Relaxed surfaces of Ti3C2Au2 (R-3m)

Miller indices refer to the conventional cell with roughly a = 3.1 Å, c = 34.4 Å. A slab's termination, or an adsorbate's site, needn't be the most stable one. Unless it was free, the lattice is the bulk crystal's, which may come from another functional.

A (0001) slab with F added as an adsorbate (Au8C8FTi12), relaxed in r2SCAN with the first 16 atoms held:
29
Lattice="6.1954 0 0 -3.0977 5.3654 0 0 0 23.6929" pbc="T T F"
Au 0 0 6.152
Au 3.098 0 6.152
Au -1.549 2.683 6.152
Au 1.549 2.683 6.152
Ti 0 1.788 8.257
Ti 3.098 1.788 8.257
Ti -1.549 4.471 8.257
Ti 1.549 4.471 8.257
C 1.549 0.894 9.301
C 4.647 0.894 9.301
C 0 3.577 9.301
C 3.098 3.577 9.301
Ti 0 0 10.596
Ti 3.098 0 10.596
Ti -1.549 2.683 10.596
Ti 1.549 2.683 10.596
C 0 1.789 11.887
C 3.097 1.789 11.887
C -1.549 4.471 11.887
C 1.549 4.47 11.887
Ti 1.549 0.896 12.937
Ti 0.002 3.576 12.937
Ti 3.096 3.576 12.937
Ti 4.646 0.894 12.984
Au -1.549 2.696 15.016
Au 1.549 2.683 15.01
Au -3.086 5.358 15.016
Au -0.013 5.358 15.017
F -1.546 4.473 16.655

A (0001) slab with F added as an adsorbate (Au8C8FTi12), relaxed in r2SCAN with the first 16 atoms held:
29
Lattice="6.1954 0 0 -3.0977 5.3654 0 0 0 23.6929" pbc="T T F"
Au 0 0 6.152
Au 3.098 0 6.152
Au -1.549 2.683 6.152
Au 1.549 2.683 6.152
Ti 0 1.788 8.257
Ti 3.098 1.788 8.257
Ti -1.549 4.471 8.257
Ti 1.549 4.471 8.257
C 1.549 0.894 9.301
C 4.647 0.894 9.301
C 0 3.577 9.301
C 3.098 3.577 9.301
Ti 0 0 10.596
Ti 3.098 0 10.596
Ti -1.549 2.683 10.596
Ti 1.549 2.683 10.596
C -0.001 1.789 11.888
C 3.099 1.789 11.888
C -1.549 4.47 11.888
C 1.549 4.471 11.877
Ti 1.549 0.894 12.924
Ti 4.647 0.876 12.955
Ti 0.016 3.586 12.955
Ti 3.082 3.586 12.955
Au 0.038 0.022 15.022
Au 3.06 0.022 15.022
Au 1.549 2.639 15.022
Au -1.549 2.683 15.005
F 1.549 0.894 16.717
